Relaxed structures from a DFT study of the reaction SiH2Cl2* → SiH2Cl* + Cl* on Si-terminated CoSi2(111) precovered with 6.3 CH2CHCH2 per nm²

They can include metastable forms and reference structures, such as a clean host or a free molecule. Learned potentials proposed many of the starting structures, and made any amorphous part.

A slab (C21Co36H35Si72), relaxed in rev-vdW-DF2 with the first 54 atoms held:
164
Lattice="11.3475 0 0 -5.6737 9.8272 0 0 0 30" pbc="T T F"
Si 0 2.184 6
Si 3.783 2.184 6
Si 7.565 2.184 6
Si -1.891 5.46 6
Si 1.891 5.46 6
Si 5.674 5.46 6
Si -3.782 8.735 6
Si 0 8.735 6
Si 3.783 8.735 6
Co 1.891 1.092 6.772
Co 5.674 1.092 6.772
Co 9.456 1.092 6.772
Co 0 4.368 6.772
Co 3.783 4.368 6.772
Co 7.565 4.368 6.772
Co -1.891 7.643 6.772
Co 1.891 7.643 6.772
Co 5.674 7.643 6.772
Si 0 0 7.544
Si 3.783 0 7.544
Si 7.565 0 7.544
Si -1.891 3.276 7.544
Si 1.891 3.276 7.544
Si 5.674 3.276 7.544
Si -3.783 6.552 7.544
Si 0 6.552 7.544
Si 3.783 6.552 7.544
Si 1.891 1.092 9.088
Si 5.674 1.092 9.088
Si 9.456 1.092 9.088
Si 0 4.368 9.088
Si 3.783 4.368 9.088
Si 7.565 4.368 9.088
Si -1.891 7.643 9.088
Si 1.891 7.643 9.088
Si 5.674 7.643 9.088
Co 0 0 9.861
Co 3.783 0 9.861
Co 7.565 0 9.861
Co -1.891 3.276 9.861
Co 1.891 3.276 9.861
Co 5.674 3.276 9.861
Co -3.783 6.552 9.861
Co 0 6.552 9.861
Co 3.783 6.552 9.861
Si 0 2.184 10.633
Si 3.783 2.184 10.633
Si 7.565 2.184 10.633
Si -1.891 5.46 10.633
Si 1.891 5.46 10.633
Si 5.674 5.46 10.633
Si -3.782 8.735 10.633
Si 0 8.735 10.633
Si 3.783 8.735 10.633
Si 1.888 9.775 12.146
Si -0.008 0.021 12.158
Si 3.813 0.025 12.181
Si 5.617 3.228 12.157
Si -1.852 3.27 12.157
Si 1.908 3.287 12.208
Si -3.755 6.52 12.167
Si 0.016 6.484 12.211
Si 3.745 6.518 12.174
Co 7.548 2.133 12.856
Co 5.635 5.431 12.874
Co -3.793 8.719 12.885
Co -0.002 8.71 12.93
Co 3.779 8.709 12.937
Co -0.021 2.231 13.13
Co 3.801 2.19 13.115
Co 1.91 5.432 13.136
Co -1.881 5.391 13.166
Si 7.489 4.3 13.423
Si 9.421 1.063 13.543
Si 1.871 1.067 13.559
Si -1.89 7.649 13.595
Si 5.669 7.621 13.584
Si 5.744 1.066 13.745
Si 1.902 7.65 13.674
Si 0.073 4.399 13.93
Si 3.825 4.399 13.868
Si 7.761 2.187 15.149
Si 5.8 5.524 15.155
Si -3.665 8.841 15.173
Si 0.162 8.791 15.24
Si 3.95 8.831 15.296
Si 4.186 2.327 15.408
Si 0.307 2.386 15.476
Si -1.539 5.502 15.5
Si 2.084 5.508 15.54
Co 7.829 4.485 15.555
Co 9.793 1.246 15.731
Co 2.225 1.21 15.75
Co -1.77 7.742 15.835
Co 5.812 7.696 15.834
Co 2.022 7.776 15.926
Co 6.032 1.066 16.143
Co 4.128 4.497 16.33
Si -3.634 6.609 16.305
Si 3.973 0.053 16.496
Co 0.179 4.446 16.553
Si 0.319 0.094 16.68
Si 6.108 3.469 16.658
Si 8.029 0.168 16.848
Si 2.248 3.255 16.784
Si 9.376 3.276 16.81
Si 3.958 6.736 16.903
Si 0.119 6.803 16.885
C 6.099 1.391 18.161
H 6.501 6.389 18.235
C 6.739 2.764 18.314
H -3.954 8.768 18.287
C 8.214 3.135 18.387
C 4.382 4.392 18.424
H 2.269 6.227 18.4
H 5.043 1.497 18.474
C -0.56 4.008 18.504
C 0.836 4.218 18.54
H 2.504 7.919 18.522
H -0.174 8.531 18.55
C -4.917 9.269 18.495
H 9.521 1.082 18.624
H 1.151 2.109 18.64
C 1.736 3.032 18.588
H -1.548 7.422 18.597
H 5.693 8.46 18.638
H 3.872 9.177 18.551
C 8.864 0.205 18.651
H 4.346 3.317 18.655
H 8.184 4.198 18.701
C 3.032 6.971 18.655
C -0.448 7.464 18.671
H 6.489 0.608 18.819
H -0.821 3 18.844
H 3.412 4.742 18.787
H -1.199 4.793 18.913
H 1.192 5.149 18.976
H 8.713 2.606 19.203
H 6.311 3.236 19.206
C 6.343 5.905 19.2
H 2.487 3.016 19.383
C 5.393 4.983 19.366
C 0.879 0.204 19.767
C 8.147 0.118 19.957
H 6.933 6.276 20.042
C -0.032 6.987 20.018
H -0.011 0.737 20.126
C 3.402 6.763 20.091
H 1.784 9.104 20.084
H -2.786 9.502 20.215
H 1.022 7.089 20.294
H 5.259 4.605 20.394
C 1.983 0.208 20.525
H 3.013 5.83 20.521
H 4.548 8.491 20.63
H -1.947 6.397 20.734
C -0.877 6.501 20.937
C 4.076 7.558 20.929
C 8.31 0.926 21.014
H 8.999 1.775 21.01
H 2.023 0.744 21.475
H 7.763 0.749 21.941
H -0.529 6.194 21.924
H 4.206 7.268 21.973
